Relaxed structures: Fm-3m SnF3(100) on F-43m InP(110)

2 cells of SnF3(100) on 3 of InP(110), with [011] along [001]; the film is strained by +1.7% and −4.1% in the plane and +0.4% along its normal. The learned potential PET-MAD placed the film on the substrate, for up to three pairs of terminations. DFT then relaxed up to 6 Å on each side of the interface, with the rest of the substrate held and the rest of the film rigid, and the same atoms of each slab alone.

The interface (60 F, 33 In, 33 P and 20 Sn atoms), relaxed in r2SCAN+rVV10:
146
Lattice="0 5.886 0 -12.4861 0 0 0 0 56" pbc="T T F"
P -10.407 4.235 6.64
P -6.245 4.235 6.64
P -2.083 4.235 6.64
In -8.327 5.468 7.301
In -4.165 5.468 7.301
In -0.003 5.468 7.301
In -10.403 2.93 8.86
In -6.24 2.93 8.86
In -2.079 2.93 8.86
P -12.484 1.466 8.96
P -8.322 1.466 8.96
P -4.16 1.466 8.96
P -10.404 4.383 10.994
P -6.242 4.383 10.994
P -2.08 4.383 10.994
In -12.484 5.865 11.054
In -8.322 5.865 11.054
In -4.16 5.865 11.054
P -8.324 1.472 13.1
P -4.162 1.472 13.1
P 0 1.472 13.1
In -10.405 2.943 13.1
In -6.243 2.943 13.1
In -2.081 2.943 13.1
In -8.324 0 15.181
In -4.162 0 15.181
In 0 0 15.181
P -10.405 4.415 15.181
P -6.243 4.415 15.181
P -2.081 4.415 15.181
P -8.324 1.472 17.262
P -4.162 1.472 17.262
P 0 1.472 17.262
In -10.405 2.943 17.262
In -6.243 2.943 17.262
In -2.081 2.943 17.262
In -8.324 0 19.343
In -4.162 0 19.343
In 0 0 19.343
P -10.405 4.415 19.343
P -6.243 4.415 19.343
P -2.081 4.415 19.343
P -8.324 1.472 21.424
P -4.162 1.472 21.424
P 0 1.472 21.424
In -10.405 2.943 21.424
In -6.243 2.943 21.424
In -2.081 2.943 21.424
P -10.419 4.392 23.524
P -6.232 4.392 23.524
P -2.083 4.378 23.548
In -8.326 5.844 23.452
In -4.151 5.877 23.493
In -0.014 5.877 23.493
P -8.327 1.491 25.498
P -4.159 1.462 25.584
P -0.009 1.463 25.584
In -6.232 2.934 25.65
In -10.422 2.934 25.651
In -2.084 2.953 25.709
In -8.327 5.514 27.146
In -12.375 5.615 27.428
In -4.282 5.615 27.427
P -10.334 4.201 27.861
P -6.322 4.199 27.86
P -2.085 4.38 27.854
F -11.746 1.263 28.987
F -4.914 1.261 28.987
F -4.116 5.2 30.628
F -0.073 5.207 30.629
F -9.767 5.805 30.639
F -6.904 5.811 30.632
Sn -2.093 3.809 30.737
Sn -8.334 4.013 30.68
Sn -11.466 0.947 30.928
Sn -5.203 0.945 30.927
F -10.346 2.542 31.191
F -6.315 2.546 31.189
F -3.573 2.026 31.263
F -0.604 2.035 31.261
F -11.366 0.499 32.828
F -5.308 0.498 32.827
F -8.336 4.464 32.923
F -2.091 4.548 32.974
F -9.736 0.015 34.932
F -6.934 0.026 34.941
F -3.492 0.015 34.932
F -0.691 0.026 34.941
Sn -11.463 1.582 34.947
Sn -5.22 1.582 34.947
F -9.749 3.135 34.948
F -3.506 3.135 34.948
Sn -8.342 4.524 34.946
Sn -2.099 4.524 34.946
F -6.947 3.149 34.958
F -0.704 3.149 34.958
F -8.348 4.529 36.933
F -2.105 4.529 36.933
F -11.456 1.577 37.318
F -5.213 1.577 37.318
F -10.068 0.206 39.316
F -6.627 0.192 39.307
F -3.825 0.206 39.316
F -0.384 0.192 39.307
Sn -11.463 1.581 39.305
Sn -5.22 1.581 39.305
F -10.055 2.969 39.3
F -6.614 2.959 39.291
F -3.812 2.969 39.3
F -0.371 2.959 39.291
Sn -8.342 4.525 39.306
Sn -2.099 4.525 39.306
F -11.47 1.586 41.292
F -5.227 1.586 41.292
F -8.334 4.52 41.676
F -2.091 4.52 41.676
F -9.736 0.015 43.65
F -3.492 0.015 43.65
F -6.934 0.026 43.658
F -0.691 0.026 43.658
Sn -11.463 1.582 43.664
Sn -5.22 1.582 43.664
F -9.749 3.135 43.666
F -6.947 3.149 43.675
F -3.506 3.135 43.666
F -0.704 3.149 43.675
Sn -8.342 4.524 43.664
Sn -2.099 4.524 43.664
F -11.457 0.499 45.706
F -5.214 0.499 45.706
F -8.346 4.519 45.691
F -2.103 4.519 45.691
F -10.041 2.463 47.01
F -6.633 2.468 47.004
F -3.798 2.463 47.01
F -0.39 2.468 47.004
Sn -11.461 1.137 47.581
Sn -5.218 1.137 47.581
Sn -8.337 3.953 47.793
Sn -2.094 3.953 47.793
F -10.02 5.659 47.885
F -6.663 5.662 47.879
F -3.777 5.659 47.885
F -0.42 5.662 47.879
F -11.47 1.824 49.365
F -5.226 1.824 49.365

The strained slab of Fm-3m SnF3(100) alone (60 F and 20 Sn atoms), relaxed in r2SCAN+rVV10:
80
Lattice="0 5.886 0 -12.4861 0 0 0 0 33.6" pbc="T T F"
F -11.469 1.478 6.72
F -5.224 1.478 6.72
F -10.017 3.457 8.245
F -6.671 3.461 8.238
F -3.773 3.457 8.242
F -0.429 3.46 8.239
Sn -8.342 5.128 8.317
Sn -2.098 5.128 8.317
Sn -11.467 2.091 8.521
Sn -5.223 2.092 8.52
F -10.052 0.751 9.059
F -6.643 0.752 9.05
F -3.807 0.752 9.057
F -0.401 0.752 9.052
F -11.476 2.703 10.392
F -5.231 2.703 10.391
F -8.336 4.614 10.406
F -2.089 4.614 10.406
F -9.73 0.092 12.424
F -6.928 0.102 12.432
F -3.487 0.092 12.424
F -0.685 0.102 12.432
Sn -11.458 1.658 12.439
Sn -5.215 1.658 12.439
F -9.743 3.211 12.44
F -6.941 3.225 12.449
F -3.5 3.211 12.44
F -0.698 3.225 12.449
Sn -8.336 4.6 12.438
Sn -2.093 4.6 12.438
F -8.343 4.605 14.425
F -2.1 4.605 14.425
F -11.45 1.653 14.809
F -5.207 1.653 14.809
F -10.063 0.282 16.808
F -6.622 0.268 16.799
F -3.82 0.282 16.808
F -0.379 0.268 16.799
Sn -11.458 1.657 16.797
Sn -5.215 1.657 16.797
F -10.05 3.045 16.791
F -6.609 3.035 16.782
F -3.807 3.045 16.791
F -0.366 3.035 16.782
Sn -8.336 4.601 16.797
Sn -2.093 4.601 16.797
F -11.465 1.662 18.783
F -5.222 1.662 18.783
F -8.329 4.596 19.168
F -2.086 4.596 19.168
F -9.73 0.092 21.141
F -6.928 0.102 21.15
F -3.487 0.092 21.141
F -0.685 0.102 21.15
Sn -11.458 1.658 21.156
Sn -5.215 1.658 21.156
F -9.743 3.211 21.157
F -6.941 3.225 21.166
F -3.5 3.211 21.157
F -0.698 3.225 21.166
Sn -8.336 4.6 21.155
Sn -2.093 4.6 21.155
F -11.452 0.575 23.198
F -5.209 0.575 23.198
F -8.34 4.595 23.182
F -2.097 4.595 23.182
F -10.036 2.539 24.502
F -6.628 2.544 24.495
F -3.793 2.539 24.502
F -0.385 2.544 24.495
Sn -11.456 1.213 25.072
Sn -5.213 1.213 25.072
Sn -8.332 4.029 25.284
Sn -2.089 4.029 25.284
F -10.015 5.735 25.377
F -6.658 5.737 25.371
F -3.772 5.735 25.377
F -0.415 5.737 25.371
F -11.464 1.9 26.857
F -5.221 1.9 26.857
